Relaxed structures from a DFT study of Al substituting for Ru at the Σ3 (112)[1-10] symmetric tilt grain boundary in CsCl-type RuAl

They can include metastable forms and reference structures, such as a clean host or a free molecule. Learned potentials proposed many of the starting structures, and made any amorphous part.

A slab (88 Al and 88 Ru atoms, net moment 7.5 μB), relaxed in r2SCAN with the first 24 atoms held:
176
Lattice="8.4373 5.1668 0 -8.4373 5.1668 0 0 0 38.54" pbc="T T F"
Al -1.054 2.571 17.3
Al 3.165 2.571 17.3
Al -1.054 7.738 17.3
Al 3.165 7.738 17.3
Ru -5.272 5.135 17.399
Ru -1.054 5.135 17.399
Ru 3.165 5.136 17.399
Ru 7.383 5.135 17.399
Al 1.055 0.956 18.665
Ru -3.163 3.521 18.657
Ru 1.055 3.522 18.657
Ru 5.274 3.521 18.657
Al -3.163 6.123 18.665
Al 1.055 6.123 18.665
Al 5.274 6.123 18.665
Ru 1.055 8.688 18.657
Ru -5.272 5.139 19.915
Ru -1.054 5.139 19.915
Ru 3.165 5.139 19.915
Ru 7.383 5.139 19.915
Al -1.054 2.576 20.02
Al 3.165 2.576 20.02
Al -1.054 7.743 20.02
Al 3.165 7.743 20.02
Al 1.01 2.394 6.475
Ru -3.162 5.278 6.451
Al 1.098 7.56 6.475
Al -3.164 2.797 6.585
Ru -7.403 5.02 6.578
Ru 1.081 5.019 6.577
Al -3.164 7.823 6.594
Ru -5.322 3.516 7.538
Ru -1.008 3.515 7.538
Ru 3.086 3.496 7.544
Ru -0.977 8.665 7.545
Al -1.078 0.933 7.663
Al -5.228 6.079 7.66
Al -1.095 6.079 7.66
Al 3.19 6.101 7.664
Al 5.274 4.336 8.794
Al -3.163 4.366 8.841
Ru 5.274 6.922 8.823
Ru 1.06 1.683 8.863
Ru 1.053 6.85 8.863
Ru -3.163 6.942 8.902
Al 1.042 4.271 8.954
Al 1.067 9.438 8.955
Al -1.041 2.605 10.024
Al 3.152 2.612 10.036
Ru 3.186 5.179 10.041
Ru 7.36 5.181 10.042
Al -1.039 7.779 10.036
Al 3.153 7.771 10.025
Ru -5.266 5.181 10.08
Ru -1.061 5.182 10.08
Al 1.042 0.842 11.296
Ru -3.164 3.448 11.269
Ru 1.052 3.421 11.307
Ru 5.274 3.454 11.259
Al -3.163 6.032 11.307
Al 1.069 6.008 11.296
Al 5.273 6.029 11.286
Ru 1.057 8.588 11.306
Ru -1.06 1.732 12.48
Al -5.269 4.312 12.502
Al -1.059 4.313 12.502
Al 3.169 4.319 12.483
Ru -5.279 6.897 12.482
Ru -1.048 6.897 12.483
Ru 3.17 6.899 12.481
Al -1.06 9.487 12.484
Al -3.164 2.575 13.727
Al 1.05 2.563 13.744
Ru -7.386 5.155 13.729
Ru -3.165 5.162 13.728
Ru 1.057 5.155 13.729
Ru 5.273 5.16 13.726
Al -3.164 7.739 13.719
Al 1.059 7.73 13.744
Al -1.057 0.875 14.909
Ru -5.274 3.449 14.926
Ru -1.054 3.449 14.927
Ru 3.166 3.449 14.917
Al -5.276 6.04 14.91
Al -1.055 6.04 14.909
Al 3.163 6.04 14.909
Ru -1.056 8.617 14.917
Al -3.165 4.267 16.14
Al 1.057 4.267 16.141
Al 5.273 4.265 16.14
Al 1.052 9.434 16.141
Ru 1.054 1.68 16.207
Ru -3.165 6.845 16.199
Ru 1.053 6.847 16.207
Ru 5.272 6.847 16.204
Ru 1.054 1.691 21.119
Ru -3.165 6.855 21.117
Ru 1.054 6.858 21.12
Ru 5.272 6.857 21.118
Al -3.164 4.276 21.177
Al 1.054 4.279 21.177
Al 5.273 4.278 21.178
Al 1.055 9.445 21.176
Al -1.056 0.879 22.401
Ru -5.274 3.458 22.396
Ru -1.054 3.459 22.395
Ru 3.161 3.459 22.394
Al -5.274 6.046 22.401
Al -1.057 6.046 22.402
Al 3.163 6.045 22.4
Ru -1.052 8.626 22.393
Al -3.163 2.584 23.592
Al 1.054 2.587 23.595
Ru -7.381 5.175 23.594
Ru -3.165 5.171 23.594
Ru 1.053 5.175 23.595
Ru 5.273 5.174 23.596
Al -3.163 7.747 23.577
Al 1.056 7.754 23.595
Ru -1.054 1.739 24.826
Al -5.274 4.321 24.826
Al -1.054 4.321 24.825
Al 3.159 4.322 24.82
Ru -5.272 6.905 24.824
Ru -1.054 6.905 24.825
Ru 3.166 6.906 24.825
Al -1.049 9.489 24.82
Al 1.061 0.87 26.033
Ru -3.162 3.445 26.047
Ru 5.274 3.437 26.018
Al -3.163 6.023 26.029
Al 1.052 6.037 26.034
Al 5.275 6.029 26.038
Ru 1.055 3.45 26.055
Ru 1.056 8.617 26.055
Ru 3.152 5.172 27.246
Ru 7.399 5.172 27.246
Al -1.055 2.591 27.257
Al 3.168 2.594 27.256
Ru -5.274 5.171 27.257
Ru -1.05 5.171 27.257
Al -1.055 7.761 27.257
Al 3.168 7.758 27.256
Al 5.276 4.308 28.405
Ru 1.058 1.756 28.474
Al -3.161 4.341 28.509
Al 1.056 4.349 28.53
Ru -3.162 6.897 28.457
Ru 1.054 6.922 28.474
Ru 5.275 6.905 28.486
Al 1.058 9.515 28.53
Al -1.038 0.875 29.631
Al -5.278 6.039 29.644
Al -1.046 6.04 29.644
Al 3.151 6.041 29.631
Ru -5.261 3.461 29.688
Ru -1.064 3.462 29.689
Ru 3.185 3.477 29.688
Ru -1.072 8.645 29.689
Al -3.162 2.682 30.916
Al 1.083 2.703 30.886
Ru 5.274 5.202 30.893
Al -3.162 7.808 30.865
Al 1.032 7.87 30.887
Ru -3.164 5.286 31.023
Ru -7.396 5.298 31.056
Ru 1.069 5.298 31.056
Ru -1.074 1.646 32.048
Al -5.279 4.208 32.049
Ru -5.27 6.811 32.016
Ru -1.053 6.81 32.016
Ru 3.189 6.811 32.048
Al -1.048 4.209 32.05
Al 3.2 4.215 32.103
Al -1.09 9.382 32.104
Ru 5.278 6.167 33.127
